Relaxed crystal structures

CaCuP (P63/mmc), relaxed in r2SCANh:
{"group": "P6_3/mmc", "cell": {"a": 4.022, "c": 7.857}, "sites": [["Ca", "2a", 0, 0, 0], ["Cu", "2c", "1/3", "2/3", 0.25], ["P", "2d", "1/3", "2/3", 0.75]]}

Ca6Cu6BiP5 (P-62m), relaxed in r2SCANh:
{"group": "P-62m", "cell": {"a": 7.12, "c": 7.978}, "sites": [["Bi", "1a", 0, 0, 0], ["P", "2c", "1/3", "2/3", 0], ["Cu", "3f", 0.3656, 0, 0], ["Cu", "1b", 0, 0, 0.5], ["Cu", "2d", "1/3", "2/3", 0.5], ["P", "3g", 0.3333, 0, 0.5], ["Ca", "6i", 0.6595, 0, 0.2568]]}

NaCa5Cu6P5Te (Cm), relaxed in r2SCANh:
{"group": "Cm", "cell": {"a": 7.061, "b": 12.249, "c": 7.997, "beta": 90.29}, "sites": [["Na", "2a", 0, 0, 0], ["Ca", "2a", 0.0001, 0, 0.4767], ["Ca", "4b", 0.4854, 0.1715, 0.0011], ["Ca", "4b", 0.4869, 0.1703, 0.4783], ["Cu", "2a", 0.2915, 0, 0.7422], ["Cu", "2a", 0.6595, 0, 0.2385], ["Cu", "4b", 0.1555, 0.1651, 0.2386], ["Cu", "4b", 0.3424, 0.319, 0.7371], ["P", "2a", 0.3273, 0, 0.242], ["P", "4b", 0.1605, 0.1678, 0.7338], ["P", "4b", 0.3215, 0.3332, 0.2427], ["Te", "2a", 0.6593, 0, 0.7427]]}

Ca6Cu6BiSbP4 (Amm2), relaxed in r2SCANh:
{"group": "Amm2", "cell": {"a": 8.074, "b": 12.521, "c": 7.235}, "sites": [["Ca", "4c", 0.2514, 0, 0], ["Ca", "8f", 0.2515, 0.1739, 0.499], ["Cu", "2a", 0, 0, 0.2968], ["Cu", "2b", 0.5, 0, 0.6933], ["Cu", "4d", 0, 0.1825, 0.8464], ["Cu", "4e", 0.5, 0.1784, 0.1561], ["Bi", "2a", 0, 0, 0.6622], ["Sb", "2b", 0.5, 0, 0.3361], ["P", "4d", 0, 0.1668, 0.1638], ["P", "4e", 0.5, 0.1668, 0.8347]]}

Ca6MgCu5PbP5 (P-62m), relaxed in r2SCANh:
{"group": "P-62m", "cell": {"a": 7.224, "c": 7.962}, "sites": [["Pb", "1a", 0, 0, 0], ["P", "2c", "1/3", "2/3", 0], ["Cu", "3f", 0.3577, 0, 0], ["Mg", "1b", 0, 0, 0.5], ["Cu", "2d", "1/3", "2/3", 0.5], ["P", "3g", 0.3464, 0, 0.5], ["Ca", "6i", 0.651, 0, 0.2423]]}

Ca6MgCu5PbP5 (Amm2), no spin, relaxed in r2SCANh:
{"group": "Amm2", "cell": {"a": 7.987, "b": 12.454, "c": 7.252}, "sites": [["Ca", "4c", 0.2629, 0, 0], ["Ca", "8f", 0.2589, 0.1732, 0.4852], ["Mg", "2a", 0, 0, 0.6781], ["Cu", "2b", 0.5, 0, 0.3291], ["Cu", "4d", 0, 0.1827, 0.147], ["Cu", "4e", 0.5, 0.1648, 0.8211], ["Pb", "2a", 0, 0, 0.3161], ["P", "2b", 0.5, 0, 0.6602], ["P", "4d", 0, 0.1716, 0.8353], ["P", "4e", 0.5, 0.1677, 0.1565]]}

Ca6Cu5AgBiP5 (P-62m), relaxed in r2SCAN:
{"group": "P-62m", "cell": {"a": 7.187, "c": 7.999}, "sites": [["Bi", "1a", 0, 0, 0], ["P", "2c", "1/3", "2/3", 0], ["Cu", "3f", 0.3662, 0, 0], ["Ag", "1b", 0, 0, 0.5], ["Cu", "2d", "1/3", "2/3", 0.5], ["P", "3g", 0.3503, 0, 0.5], ["Ca", "6i", 0.6576, 0, 0.2553]]}

LiCa6Cu5BiP5 (P-62m), relaxed in r2SCANh:
{"group": "P-62m", "cell": {"a": 7.182, "c": 7.92}, "sites": [["Bi", "1a", 0, 0, 0], ["P", "2c", "1/3", "2/3", 0], ["Cu", "3f", 0.3651, 0, 0], ["Li", "1b", 0, 0, 0.5], ["Cu", "2d", "1/3", "2/3", 0.5], ["P", "3g", 0.3406, 0, 0.5], ["Ca", "6i", 0.6566, 0, 0.2563]]}

Ca6Cu5AuBiP5 (P-62m), relaxed in r2SCANh:
{"group": "P-62m", "cell": {"a": 7.179, "c": 8.007}, "sites": [["Bi", "1a", 0, 0, 0], ["P", "2c", "1/3", "2/3", 0], ["Cu", "3f", 0.3659, 0, 0], ["Au", "1b", 0, 0, 0.5], ["Cu", "2d", "1/3", "2/3", 0.5], ["P", "3g", 0.3486, 0, 0.5], ["Ca", "6i", 0.6595, 0, 0.2553]]}

Ca8Cu8BiP7 (P-6m2), relaxed in r2SCAN:
{"group": "P-6m2", "cell": {"a": 8.156, "c": 7.976}, "sites": [["Bi", "1a", 0, 0, 0], ["P", "3j", 0.5015, 0.4985, 0], ["Cu", "3j", 0.182, 0.818, 0], ["Cu", "1e", "2/3", "1/3", 0], ["Cu", "1b", 0, 0, 0.5], ["Cu", "3k", 0.499, 0.501, 0.5], ["P", "3k", 0.1667, 0.8333, 0.5], ["P", "1f", "2/3", "1/3", 0.5], ["Ca", "2h", "1/3", "2/3", 0.2551], ["Ca", "6n", 0.8293, 0.1707, 0.2552]]}

Ca6Cu6BiSbP4 (P-6), relaxed in r2SCANh:
{"group": "P-6", "cell": {"a": 7.259, "c": 8.02}, "sites": [["Ca", "6l", 0.3415, 0.0069, 0.239], ["Cu", "1a", 0, 0, 0], ["Cu", "1c", "1/3", "2/3", 0], ["Cu", "1e", "2/3", "1/3", 0], ["Cu", "3k", 0.3661, 0.3408, 0.5], ["Bi", "1b", 0, 0, 0.5], ["Sb", "1d", "1/3", "2/3", 0.5], ["P", "1f", "2/3", "1/3", 0.5], ["P", "3j", 0.3335, 0.3333, 0]]}

Ca3Cu3BiP2 (Cmcm), no spin, relaxed in r2SCANh:
{"group": "Cmcm", "cell": {"a": 12.573, "b": 7.266, "c": 8.101}, "sites": [["Ca", "4a", 0, 0, 0], ["Ca", "8e", 0.3255, 0, 0], ["Cu", "4c", 0, 0.2969, 0.25], ["Cu", "8g", 0.1824, 0.8467, 0.25], ["Bi", "4c", 0, 0.6624, 0.25], ["P", "8g", 0.1669, 0.164, 0.25]]}

Ca6Cu6BiSbP4 (Amm2), relaxed in r2SCANh:
{"group": "Amm2", "cell": {"a": 8.204, "b": 12.604, "c": 7.201}, "sites": [["Ca", "4c", 0.2578, 0, 0], ["Ca", "8f", 0.2461, 0.1719, 0.4907], ["Cu", "2a", 0, 0, 0.2942], ["Cu", "2b", 0.5, 0, 0.3064], ["Cu", "4d", 0, 0.182, 0.8433], ["Cu", "4e", 0.5, 0.1716, 0.1509], ["Bi", "2a", 0, 0, 0.6638], ["Sb", "2b", 0.5, 0, 0.6487], ["P", "4d", 0, 0.1658, 0.1619], ["P", "4e", 0.5, 0.1827, 0.8345]]}
